Relaxed structures from a DFT study of the reaction O-H* + Si2Cl6 → O-SiCl3* + SiHCl3 (first ligand exchange; SiCl3 = trichlorosilyl) on α-cristobalite SiO2(101) with 4.9 single silanols per nm²

They can include metastable forms, forms that only their symmetry keeps from distorting, and reference structures, such as a clean host or a free molecule. Many lattices were held, and may come from another functional. Learned potentials proposed many of the starting structures, and made any amorphous part.

A slab (3 Cl, 15 H, 64 O and 33 Si atoms), relaxed in r2SCAN+rVV10 with the first 40 atoms held:
115
Lattice="12.8567 0 0 -2.0524 12.6918 0 0 0 25" pbc="T T F"
H 7.08 2.814 6
H 3.353 5.987 6
H -0.375 9.16 6
H 8.755 12.333 6
H 1.73 0.184 6.474
H 10.859 3.357 6.474
H 7.132 6.53 6.474
H 3.405 9.703 6.474
O 5.86 1.102 7.332
O 2.133 4.275 7.332
O 11.262 7.448 7.332
O 7.535 10.621 7.332
Si 6.589 2.542 7.355
Si 2.862 5.715 7.355
Si -0.866 8.888 7.355
Si 8.264 12.061 7.355
Si 2.254 0.295 7.843
O 9.267 0.518 7.774
Si 11.383 3.467 7.843
O 5.539 3.691 7.774
Si 7.656 6.64 7.843
O 1.812 6.864 7.774
Si 3.929 9.813 7.843
O 10.941 10.037 7.774
O 0 2.816 7.898
O 9.129 5.989 7.898
O 5.402 9.162 7.898
O 1.675 12.335 7.898
Si 5.232 0.017 8.345
O 2.383 1.84 8.29
Si 1.505 3.19 8.345
O 11.512 5.013 8.29
Si 10.634 6.363 8.345
O 7.785 8.186 8.29
Si 6.907 9.536 8.345
O 4.058 11.358 8.29
O 7.806 2.577 8.414
O 4.078 5.75 8.414
O 0.351 8.923 8.414
O 9.481 12.096 8.414
Si 10.775 11.238 8.849
Si 9.108 1.72 8.854
O 10.409 2.677 8.865
Si 5.379 4.893 8.853
O 6.682 5.848 8.865
Si 1.651 8.064 8.852
O 2.952 9.022 8.868
O -0.772 12.187 8.869
O 5.246 0.637 9.84
O 1.527 3.829 9.824
O 10.669 7.011 9.82
O 6.932 10.179 9.822
O 1.458 7.482 10.349
O 10.529 10.663 10.338
O 8.928 1.15 10.354
O 5.193 4.328 10.357
O 0.112 2.128 11.243
O 9.223 5.321 11.21
O 5.465 8.512 11.219
Si 4.609 0.405 11.304
Si 0.866 3.562 11.267
Si 9.994 6.745 11.255
Si 6.258 9.926 11.26
O 1.734 11.694 11.276
O -0.17 4.754 11.608
O 8.962 7.939 11.591
O 5.244 11.133 11.601
O 3.606 1.622 11.659
Si 9.408 1.355 11.89
Si 5.681 4.545 11.888
Si 1.93 7.677 11.886
Si 11.031 10.835 11.864
O -0.354 10.182 12.012
O 10.882 0.741 12.13
O 7.152 3.93 12.127
O 3.408 7.086 12.132
O 9.53 2.92 12.274
O 5.797 6.111 12.269
O 2.03 9.247 12.269
Si 1.167 10.603 12.318
O -1.665 12.39 12.274
O 5.766 0.388 12.431
Si 12.433 1.094 12.382
O 2.032 3.605 12.386
Si 8.701 4.301 12.365
O 11.152 6.765 12.386
Si 4.952 7.482 12.369
O 7.418 9.927 12.387
Si -0.393 5.889 12.745
Si 8.729 9.053 12.746
O 8.352 0.58 12.83
Si 3.362 2.774 12.776
O 4.636 3.767 12.846
O 0.885 6.88 12.83
O 10.005 10.047 12.835
Si 5.057 12.236 12.781
O -0.192 1.778 13.843
O 8.924 5.017 13.815
O 5.153 8.192 13.824
O 1.308 11.276 13.794
H 0.707 1.722 14.197
O 2.985 2.136 14.222
H 9.826 4.964 14.167
O -0.752 5.181 14.168
H 6.056 8.182 14.174
O 8.383 8.318 14.157
H 4.874 10.552 14.242
O 4.889 11.516 14.218
H -0.366 4.315 14.344
H 8.703 7.415 14.274
H 3.612 1.574 14.692
Si 1.162 11.032 15.37
Cl 1.992 9.27 15.899
Cl -0.796 11.062 15.872
Cl 2.12 12.545 16.331

A slab (3 Cl, 15 H, 64 O and 33 Si atoms), relaxed in r2SCAN+rVV10 with the first 40 atoms held:
115
Lattice="12.8567 0 0 -2.0524 12.6918 0 0 0 25" pbc="T T F"
H 7.08 2.814 6
H 3.353 5.987 6
H -0.375 9.16 6
H 8.755 12.333 6
H 1.73 0.184 6.474
H 10.859 3.357 6.474
H 7.132 6.53 6.474
H 3.405 9.703 6.474
O 5.86 1.102 7.332
O 2.133 4.275 7.332
O 11.262 7.448 7.332
O 7.535 10.621 7.332
Si 6.589 2.542 7.355
Si 2.862 5.715 7.355
Si -0.866 8.888 7.355
Si 8.264 12.061 7.355
Si 2.254 0.294 7.843
O 9.266 0.518 7.774
Si 11.383 3.467 7.843
O 5.539 3.691 7.774
Si 7.656 6.64 7.843
O 1.812 6.864 7.774
Si 3.929 9.813 7.843
O 10.942 10.037 7.774
O 0 2.816 7.898
O 9.129 5.989 7.898
O 5.402 9.162 7.898
O 1.675 12.335 7.898
Si 5.232 0.017 8.345
O 2.383 1.84 8.29
Si 1.505 3.19 8.345
O 11.512 5.013 8.29
Si 10.634 6.363 8.345
O 7.785 8.186 8.29
Si 6.907 9.536 8.345
O 4.058 11.358 8.29
O 7.806 2.577 8.414
O 4.078 5.75 8.414
O 0.351 8.923 8.414
O 9.48 12.096 8.414
Si 10.775 11.238 8.85
Si 9.108 1.719 8.855
O 10.409 2.676 8.865
Si 5.38 4.893 8.854
O 6.681 5.849 8.866
Si 1.652 8.065 8.852
O 2.952 9.023 8.868
O -0.772 12.187 8.869
O 5.248 0.638 9.839
O 1.525 3.831 9.824
O 10.667 7.013 9.819
O 6.929 10.185 9.82
O 1.464 7.478 10.347
O 10.531 10.662 10.338
O 8.932 1.146 10.354
O 5.193 4.326 10.356
O 0.109 2.137 11.25
O 9.219 5.329 11.215
O 5.466 8.518 11.219
Si 4.608 0.415 11.303
Si 0.864 3.571 11.268
Si 9.992 6.752 11.256
Si 6.256 9.934 11.26
O 1.727 11.708 11.282
O -0.167 4.768 11.608
O 8.962 7.947 11.591
O 5.24 11.138 11.604
O 3.609 1.636 11.651
Si 9.41 1.357 11.89
Si 5.683 4.547 11.887
Si 1.936 7.682 11.883
Si 11.034 10.838 11.865
O -0.352 10.186 12.013
O 10.883 0.744 12.139
O 7.152 3.931 12.13
O 3.413 7.091 12.138
O 9.531 2.924 12.266
O 5.801 6.114 12.262
O 2.037 9.255 12.253
Si 1.169 10.607 12.318
O -1.663 12.394 12.27
O 5.764 0.398 12.431
Si 12.434 1.097 12.387
O 2.033 3.618 12.385
Si 8.701 4.303 12.367
O 11.152 6.774 12.385
Si 4.959 7.486 12.369
O 7.421 9.94 12.382
Si -0.391 5.902 12.746
Si 8.728 9.063 12.745
O 8.351 0.585 12.83
Si 3.362 2.782 12.772
O 4.635 3.775 12.848
O 0.887 6.893 12.829
O 10.007 10.052 12.837
Si 5.054 12.244 12.782
O -0.185 1.772 13.85
O 8.928 5.011 13.819
O 5.172 8.191 13.824
O 1.316 11.263 13.802
H 0.721 1.736 14.19
O 2.979 2.138 14.214
H 9.829 4.956 14.17
O -0.754 5.202 14.17
H 6.08 8.188 14.162
O 8.37 8.333 14.155
O 4.879 11.531 14.222
H 8.712 7.441 14.294
H 4.861 10.567 14.254
H -0.327 4.364 14.383
H 3.592 1.55 14.671
Si 1.297 10.924 15.369
Cl 2.442 9.311 15.775
Cl -0.608 10.584 15.957
Cl 2.028 12.539 16.364

A slab (3 Cl, 15 H, 64 O and 33 Si atoms), relaxed in r2SCAN+rVV10 with the first 40 atoms held:
115
Lattice="12.8567 0 0 -2.0524 12.6918 0 0 0 25" pbc="T T F"
H 7.08 2.814 6
H 3.353 5.987 6
H -0.375 9.16 6
H 8.755 12.333 6
H 1.73 0.184 6.474
H 10.859 3.357 6.474
H 7.132 6.53 6.474
H 3.405 9.703 6.474
O 5.86 1.102 7.332
O 2.133 4.275 7.332
O 11.262 7.448 7.332
O 7.535 10.621 7.332
Si 6.589 2.542 7.355
Si 2.862 5.715 7.355
Si -0.866 8.888 7.355
Si 8.264 12.061 7.355
Si 2.254 0.295 7.843
O 9.267 0.518 7.774
Si 11.383 3.467 7.843
O 5.539 3.691 7.774
Si 7.656 6.64 7.843
O 1.812 6.864 7.774
Si 3.929 9.813 7.843
O 10.941 10.037 7.774
O 0 2.816 7.898
O 9.129 5.989 7.898
O 5.402 9.162 7.898
O 1.675 12.335 7.898
Si 5.232 0.017 8.345
O 2.383 1.84 8.29
Si 1.505 3.19 8.345
O 11.512 5.013 8.29
Si 10.634 6.363 8.345
O 7.785 8.186 8.29
Si 6.907 9.536 8.345
O 4.058 11.358 8.29
O 7.806 2.577 8.414
O 4.078 5.75 8.414
O 0.351 8.923 8.414
O 9.481 12.096 8.414
Si 10.779 11.238 8.848
Si 9.109 1.722 8.85
O 10.41 2.677 8.865
Si 5.377 4.892 8.854
O 6.68 5.848 8.867
Si 1.646 8.065 8.851
O 2.954 9.017 8.869
O -0.771 12.19 8.866
O 5.261 0.635 9.837
O 1.551 3.842 9.817
O 10.669 7.012 9.819
O 6.92 10.14 9.845
O 1.408 7.492 10.342
O 10.554 10.668 10.339
O 8.941 1.156 10.355
O 5.184 4.314 10.352
O 0.153 2.117 11.203
O 9.215 5.337 11.21
Si 4.628 0.374 11.296
Si 0.894 3.556 11.255
Si 10.008 6.751 11.263
O 5.485 8.511 11.329
Si 6.314 9.904 11.323
O 1.811 11.639 11.287
O 3.598 1.566 11.645
O -0.158 4.728 11.601
O 8.995 7.951 11.619
O 5.317 11.133 11.667
Si 9.459 1.383 11.874
Si 5.68 4.499 11.883
Si 1.925 7.636 11.868
Si 11.094 10.845 11.854
O 3.398 6.991 11.999
O -0.296 10.185 11.984
O 10.925 0.756 12.11
O 7.161 3.893 12.09
O 9.57 2.948 12.255
O 5.776 6.056 12.302
O 2.054 9.186 12.321
O -1.608 12.404 12.257
O 5.807 0.41 12.407
Si 12.48 1.098 12.355
O 2.059 3.589 12.378
Si 8.697 4.304 12.351
O 11.177 6.738 12.38
Si 4.911 7.421 12.376
O 7.49 9.911 12.425
Si 1.225 10.573 12.358
Si -0.381 5.852 12.748
O 8.409 0.621 12.838
Si 3.365 2.718 12.762
O 4.653 3.693 12.842
O 0.906 6.832 12.837
Si 8.821 9.062 12.795
O 10.072 10.086 12.84
Si 5.109 12.297 12.759
O -0.15 1.806 13.808
O 8.861 5.007 13.813
O 5.037 8.115 13.836
O 1.373 11.298 13.808
H 0.756 1.761 14.152
O 2.981 2.048 14.195
H 9.761 5.037 14.169
O -0.732 5.127 14.162
O 8.707 8.355 14.243
O 4.934 11.611 14.22
H -0.429 4.217 14.276
H 8.471 7.421 14.259
H 3.493 1.283 14.487
H 4.851 7.601 14.624
H 1.506 10.741 14.582
Si 4.494 11.685 15.746
Cl 5.468 0.684 16.096
Cl 3.325 10.08 16.207
Cl 6.104 11.668 16.955
